Relaxed point defects in ZnSeO3 (Pnma)

Each is one defect in a periodic cell, named by the atoms that it adds and removes. Nearby atoms may have rearranged, and its site needn't be the most stable one. Unless it was free, the lattice is the bulk crystal's, which may come from another functional.

N in place of one O atom (NO47Se16Zn16, charge -1), loosely relaxed in r2SCAN:
80
Lattice="0 0 10.0923 -5.929 -7.6608 5.0462 5.929 -7.6608 5.0462" pbc="T T T"
Zn -0.01 -3.807 2.515
O -1.845 -4.421 3.195
O -0.433 -1.87 3.412
O 1.089 -4.424 4.359
Se 0.127 -5.746 4.945
Zn 2.95 -3.846 5.031
Zn -2.994 -7.673 5.055
Se -0.157 -1.883 5.114
O -1.122 -8.282 5.696
O 4.781 -8.268 5.693
O -1.122 -3.211 5.696
O 3.352 -5.747 5.944
O -2.499 -5.747 5.964
O 0.415 -5.745 6.647
O -4.043 -8.286 6.898
O 1.837 -8.243 6.883
O 1.837 -3.246 6.882
Se -3.1 -9.608 7.481
Se 2.818 -9.549 7.481
Zn 0.042 -11.528 7.633
Zn -0.018 -7.676 7.553
Zn -0.018 -3.816 7.552
Se -2.819 -5.745 7.656
Se 3.07 -5.746 7.653
O -1.867 -12.084 8.228
O -1.85 -7.077 8.241
O 4.023 -7.07 8.245
O -1.849 -4.416 8.242
O -0.431 -9.578 8.473
O -0.431 -1.917 8.473
O -3.398 -9.595 9.182
O 2.525 -9.545 9.18
O 1.127 -12.051 9.395
O 1.095 -7.065 9.414
O 1.095 -4.425 9.415
O -4.787 -7.071 9.462
Se 0.135 -5.745 10.003
Se 0.165 -13.406 10.082
Zn 2.934 -11.482 10.103
Zn -2.943 -7.671 10.093
Zn 2.965 -7.646 10.081
Zn -2.945 -3.82 10.092
Zn 2.966 -3.846 10.078
Se -0.155 -9.593 10.178
Se -0.156 -1.9 10.179
O -1.147 -10.885 10.739
O -1.1 -8.253 10.764
O 4.822 -8.227 10.764
O -1.101 -3.24 10.764
O -2.521 -5.746 11.007
O 3.397 -5.747 10.988
O 0.429 -5.745 11.703
N 0.475 -13.406 11.762
O 1.887 -10.868 11.942
O -4.056 -8.272 11.94
O 1.851 -8.234 11.937
O 1.851 -3.26 11.936
Se -3.11 -9.603 12.524
Se 2.829 -9.547 12.529
Zn 0.025 -15.195 12.57
Zn 0.018 -11.618 12.57
Zn -0.01 -7.684 12.608
Zn -5.889 -7.627 12.68
Se -2.804 -5.745 12.709
Se 3.107 -5.746 12.69
O -1.908 -12.083 13.293
O -1.846 -7.072 13.288
O 4.061 -7.07 13.273
O -0.433 -9.623 13.504
O -3.403 -9.607 14.223
O 2.53 -9.558 14.23
O -4.802 -7.1 14.443
O 1.14 -12.083 14.508
O 1.088 -7.067 14.451
Se 0.177 -13.408 15.069
Zn 2.951 -7.643 15.122
Se -0.155 -9.609 15.207
O -1.106 -10.925 15.809
O 0.442 -13.407 16.776
O 1.875 -10.88 16.986

N in place of one O atom (NO47Se16Zn16, charge +1), loosely relaxed in r2SCAN:
80
Lattice="0 0 10.0923 -5.929 -7.6608 5.0462 5.929 -7.6608 5.0462" pbc="T T T"
O -1.866 -4.425 3.219
O -0.335 -2.064 3.345
O 1.069 -4.399 4.391
Se 0.126 -5.774 4.971
Se 0.166 -2.212 4.961
Zn -2.953 -7.658 5.057
Zn 2.96 -7.674 5.079
O -0.275 -0.384 5.396
O -1.093 -8.251 5.72
O 4.821 -8.23 5.753
O -1.11 -3.019 5.757
O 3.399 -5.763 5.956
O -2.523 -5.715 5.963
O 0.402 -5.738 6.665
O -4.076 -8.251 6.901
O 1.845 -8.242 6.905
O 1.857 -3.269 6.922
Se -3.103 -9.578 7.443
Se 2.829 -9.54 7.497
Zn 0.015 -11.455 7.643
Zn -0.048 -7.669 7.562
Zn -0.009 -3.798 7.625
Se -2.836 -5.736 7.661
Se 3.073 -5.718 7.653
O -1.878 -12.14 8.226
O -1.881 -4.406 8.243
O -1.898 -7.061 8.265
O 3.984 -7.061 8.296
O -0.459 -9.589 8.476
O -0.423 -1.883 8.492
O -3.367 -9.606 9.153
O 2.546 -9.519 9.214
O 1.117 -12.077 9.443
O 0.957 -7.063 9.369
O 1.068 -4.436 9.417
N -5.207 -7.258 9.615
Se 0.157 -13.402 10.018
Zn -2.91 -11.554 10.041
Zn 2.764 -7.598 10.019
Se 0.053 -5.717 9.988
Zn 2.974 -11.457 10.094
Zn -3.106 -7.657 10.126
Zn 2.944 -3.834 10.115
Se -0.191 -9.556 10.185
Se -0.147 -1.884 10.198
O -1.123 -3.22 10.749
O -1.104 -10.919 10.758
O -1.184 -8.27 10.77
O 3.358 -5.827 10.971
O -2.562 -5.746 11.023
O 0.431 -13.392 11.721
O 0.406 -5.764 11.682
O 1.883 -10.859 11.931
O 1.841 -8.213 11.912
O 1.888 -3.26 11.901
O -3.999 -8.301 11.981
Se 2.828 -9.525 12.508
Zn -0.021 -3.901 12.488
Zn 0.011 -11.488 12.59
Se -3.066 -9.642 12.564
Zn -0.038 -7.67 12.592
Zn -0.016 -15.261 12.676
Zn -5.799 -7.655 12.666
Se -2.829 -5.75 12.73
Se 3.123 -5.826 12.692
O 4.124 -7.139 13.21
O -1.863 -12.082 13.287
O -1.854 -7.064 13.315
O -0.411 -9.583 13.518
O 2.535 -9.547 14.207
O -3.384 -9.603 14.26
O 1.146 -12.195 14.438
O -4.803 -7.065 14.489
O 1.121 -7.05 14.467
Se -0.003 -13.262 15.162
Zn 2.952 -11.482 15.156
Se -0.129 -9.572 15.223
O -1.078 -10.904 15.804
O 0.394 -13.317 16.844
O 1.88 -10.87 17.011

N in place of one O atom (NO47Se16Zn16, charge +3), loosely relaxed in r2SCAN:
80
Lattice="0 0 10.0923 -5.929 -7.6608 5.0462 5.929 -7.6608 5.0462" pbc="T T T"
O -1.863 -4.369 3.194
O -0.46 -1.838 3.417
O 1.053 -4.399 4.334
Se 0.107 -5.726 4.93
Zn 2.938 -3.808 4.931
Se -0.161 -1.915 5.111
O 4.779 -8.283 5.64
O -1.168 -8.243 5.659
O -1.138 -3.201 5.707
O -2.571 -5.727 5.929
O 3.36 -5.741 5.921
O 0.453 -5.722 6.622
O 1.889 -3.214 6.834
O 1.93 -8.196 6.893
O -4.185 -8.175 6.989
Zn 5.718 -7.687 7.343
Se -3.201 -9.521 7.412
Se 2.831 -9.588 7.485
Zn 0.109 -7.641 7.548
Zn 0.002 -3.839 7.541
Zn -0.103 -11.378 7.565
Se -2.798 -5.753 7.624
Se 2.994 -5.758 7.563
O -1.744 -7.073 8.104
O -1.862 -4.435 8.217
O -1.946 -12.076 8.25
O 4.106 -6.843 8.265
O -0.413 -1.92 8.425
O -0.444 -9.556 8.523
O -3.391 -9.571 9.137
O 2.548 -9.539 9.182
O 1.108 -12.064 9.436
O 1.141 -7.035 9.384
O 1.093 -4.416 9.39
Zn -2.371 -7.923 9.728
Se 0.149 -13.39 9.981
Se 0.145 -5.744 9.983
Zn 2.948 -11.469 10.112
Zn 2.944 -7.662 10.138
Se -0.142 -1.938 10.134
Se -0.024 -9.713 10.196
Zn 2.893 -3.906 10.278
N -4.047 -7.245 10.594
O -1.094 -3.249 10.725
O -1.107 -10.943 10.755
O 4.876 -8.19 10.751
O -0.9 -8.346 10.858
O 3.4 -5.762 11.011
O -2.606 -5.653 10.995
O -4.279 -7.829 11.646
O 0.398 -13.424 11.704
O 0.424 -5.732 11.681
O 1.849 -8.306 11.922
O 1.783 -3.201 11.926
O 1.872 -10.957 11.969
Se 2.81 -9.608 12.533
Zn 0.014 -7.64 12.624
Zn -0.026 -3.826 12.596
Zn 0.092 -11.592 12.669
Se -2.739 -10.116 12.699
Zn 5.7 -7.655 12.737
Se -2.847 -5.661 12.724
Se 3.023 -5.73 12.71
O -1.976 -11.813 13.213
O -1.943 -7.051 13.211
O 3.927 -7.067 13.343
O -0.44 -9.636 13.518
O -3.313 -9.733 14.244
O 2.483 -9.622 14.23
O -4.831 -7.079 14.437
O 1.053 -7.057 14.423
O 1.1 -12.23 14.518
Zn -2.951 -7.626 15.025
Zn 2.962 -11.449 15.128
Zn 2.88 -7.724 15.09
Se 0.235 -13.514 15.236
Se -0.189 -9.562 15.236
O -1.123 -10.9 15.828
O 0.194 -13.298 16.911
O 1.813 -10.854 16.997

N in place of one O atom (NO47Se16Zn16, atomic moments summing to 0.7 μB), loosely relaxed in r2SCAN:
80
Lattice="0 0 10.0923 -5.929 -7.6608 5.0462 5.929 -7.6608 5.0462" pbc="T T T"
O -1.845 -4.423 3.184
O -0.435 -1.897 3.415
O 1.104 -4.424 4.365
Se 0.142 -5.745 4.947
Zn 2.959 -3.833 5.037
Se -0.147 -1.901 5.117
O -1.105 -8.265 5.7
O 4.805 -8.272 5.697
O -1.105 -3.23 5.7
O -2.568 -5.747 5.92
O 3.391 -5.748 5.959
O 0.414 -5.746 6.653
O -4.065 -8.273 6.872
O 1.85 -8.253 6.883
O 1.849 -3.24 6.881
Se -3.108 -9.587 7.474
Se 2.814 -9.568 7.477
Zn -0.009 -3.826 7.55
Zn -0.008 -7.667 7.55
Se -2.83 -5.748 7.627
Se 3.075 -5.747 7.656
O -1.847 -12.093 8.247
O -1.882 -7.069 8.217
O 4.036 -7.071 8.244
O -1.881 -4.428 8.217
O -0.44 -9.565 8.462
O -0.439 -1.93 8.463
O -3.404 -9.579 9.173
O 2.524 -9.569 9.179
O 1.118 -12.075 9.381
O -4.808 -7.069 9.435
O 1.092 -7.068 9.405
O 1.093 -4.424 9.407
Se 0.198 -13.408 10.015
Se 0.134 -5.746 9.995
Zn 2.971 -11.463 10.075
Zn -2.971 -7.666 10.096
Zn 2.956 -7.653 10.084
Zn 2.957 -3.842 10.083
Se -0.159 -9.566 10.167
Se -0.157 -1.926 10.167
O -1.124 -10.883 10.744
O -1.118 -3.251 10.75
O -1.118 -8.242 10.752
O 4.819 -8.248 10.757
O -2.528 -5.748 10.996
O 3.406 -5.748 10.998
O 0.435 -5.746 11.694
N 0.408 -13.407 11.773
O 1.865 -10.882 11.916
O -4.073 -8.26 11.943
O 1.862 -8.24 11.936
O 1.863 -3.254 11.936
Se -3.115 -9.586 12.521
Se 2.821 -9.568 12.52
Zn -0.005 -15.296 12.602
Zn -0.008 -11.518 12.599
Zn 0.005 -7.665 12.603
Zn 5.925 -7.663 12.604
Zn 0.004 -3.827 12.601
Se -2.807 -5.747 12.696
Se 3.116 -5.748 12.699
O -1.894 -12.085 13.291
O -1.845 -7.073 13.277
O 4.082 -7.064 13.292
O -0.435 -9.599 13.506
O -3.404 -9.584 14.224
O 2.525 -9.574 14.218
O -4.81 -7.078 14.427
O 1.122 -12.083 14.482
O 1.104 -7.066 14.456
Se 0.157 -13.407 15.055
Zn 2.958 -11.488 15.141
Zn -2.955 -7.69 15.117
Zn 2.959 -7.659 15.129
Se -0.144 -9.592 15.208
O -1.11 -10.906 15.801
O 0.434 -13.407 16.758
O 1.857 -10.894 16.989
Zn -0.003 -11.492 17.652

N in place of one O atom (NO47Se16Zn16, charge +2, atomic moments summing to 0.8 μB), loosely relaxed in r2SCAN:
80
Lattice="0 0 10.0923 -5.929 -7.6608 5.0462 5.929 -7.6608 5.0462" pbc="T T T"
O -1.864 -4.387 3.233
O -0.464 -1.84 3.418
O 1.056 -4.418 4.332
Se 0.113 -5.745 4.929
Zn 2.933 -3.801 4.916
Zn -2.945 -3.828 5.028
Se -0.174 -1.89 5.118
O 4.789 -8.264 5.652
O -1.161 -8.249 5.658
O -1.121 -3.205 5.719
O -2.543 -5.737 5.934
O 3.355 -5.735 5.908
O 0.451 -5.737 6.625
O 1.884 -3.243 6.837
O 1.918 -8.208 6.883
O -4.185 -8.161 7.036
Se -3.192 -9.507 7.444
Zn 5.727 -7.686 7.373
Se 2.826 -9.595 7.475
Zn -0.004 -3.828 7.536
Zn -0.095 -11.386 7.564
Zn 0.09 -7.654 7.556
Se -2.795 -5.76 7.625
Se 2.996 -5.742 7.553
O -1.761 -7.081 8.143
O 4.09 -6.845 8.248
O -1.851 -4.441 8.217
O -1.948 -12.086 8.25
O -0.416 -1.917 8.441
O -0.433 -9.567 8.489
O -3.356 -9.585 9.155
O 2.532 -9.552 9.169
O 1.123 -12.069 9.449
O 1.149 -7.045 9.376
O 1.118 -4.418 9.385
Zn -2.533 -7.764 9.836
Se 0.168 -13.389 9.997
Se 0.162 -5.741 9.977
Zn 2.926 -7.673 10.126
Zn -2.931 -3.826 10.08
Se -0.123 -1.913 10.142
Se -0.071 -9.678 10.181
Zn 2.888 -3.891 10.3
N -4.333 -7.312 10.469
O -1.124 -10.928 10.737
O 4.802 -8.207 10.728
O -1.059 -3.224 10.743
O -0.963 -8.314 10.813
O 3.38 -5.76 11.017
O -2.395 -5.603 10.997
O 0.396 -13.412 11.724
O -4.394 -7.819 11.672
O 0.462 -5.734 11.67
O 1.839 -8.308 11.935
O 1.785 -3.186 11.94
O 1.879 -10.955 11.958
Se 2.813 -9.61 12.53
Zn 0.003 -7.637 12.6
Se -2.811 -5.684 12.647
Zn -0.043 -3.825 12.604
Zn 0.124 -11.599 12.711
Se -2.755 -10.11 12.685
Zn 5.76 -7.645 12.737
Se 3.036 -5.751 12.717
O -1.968 -11.801 13.195
O -1.903 -7.059 13.213
O 3.961 -7.087 13.333
O -0.432 -9.638 13.507
O -3.308 -9.729 14.239
O 2.496 -9.64 14.231
O 1.064 -7.075 14.427
O 1.149 -12.289 14.511
O -4.803 -7.077 14.482
Zn -2.916 -7.599 14.997
Zn 2.894 -7.734 15.091
Se -0.18 -9.565 15.226
Se 0.205 -13.531 15.255
O -1.116 -10.899 15.811
O 0.184 -13.261 16.928
O 1.821 -10.864 16.982
